Crystal record: Y3SiGeF (Pmm2)

Y3SiGeF was built from La3Si2F (P-4m2; itself a randomly generated crystal) by replacing La by Y, then making a 1 + 1 superlattice of Si and Ge (001) planes (on the ordered crystal's own axes).

Method
VASP relaxed the cell in PBEsol, with PBE PAW potentials (F, Si, Ge_d, Y_sv), a 520 eV cutoff, Gaussian smearing of 0.1 eV. A copy was also relaxed with the machine-learned potential PET-MAD-S 1.6.

Computing times, on virtual CPUs of a shared server
Method | k-points | One run
PBEsol (VASP) | 9×9×4 | not given
SCAN (GPAW) | 9×9×4 | 3.1 min on 8 CPUs
PET-MAD-S 1.6 | n/a | under 1 s on 1 CPU
One run is the wall time to compute the 6-atom cell from scratch, at fixed geometry with those k-points, plus any analysis of its bands, orbitals and charges, which differs between methods.

The density of states is a broadened average over interpolated bands, and can be 20% or more from the value at the Fermi level itself. The k-mesh alone can make changes of about 3% in the density of states, so its trend here is hardly resolved.

Structure
Orthorhombic, Pmm2 (No. 25), with a = 3.731 Å, b = 3.986 Å, c = 9.221 Å
F 1a (0, 0, 0.999)
Ge 1b (0, 1/2, 0.274)
Si 1c (1/2, 0, 0.731)
Y 1b (0, 1/2, 0.857), 1c (1/2, 0, 0.141), 1a (0, 0, 0.499)

Stability
At 0 K, PET-MAD-S 1.6 finds no imaginary vibration in a supercell of 24 atoms.

Properties
Formation energy (eV/atom): PBEsol gives −1.221, PET-MAD-S 1.6 gives −1.322
Volume per atom (Å³): PBEsol gives 22.85, PET-MAD-S 1.6 gives 23.75
Bulk modulus (GPa): PET-MAD-S 1.6 gives 69
Density of states within 0.4 eV of E_F (states/eV per atom): PBEsol gives 0.65

It has no band gap in PBEsol, and the states at the Fermi level are mainly Y d.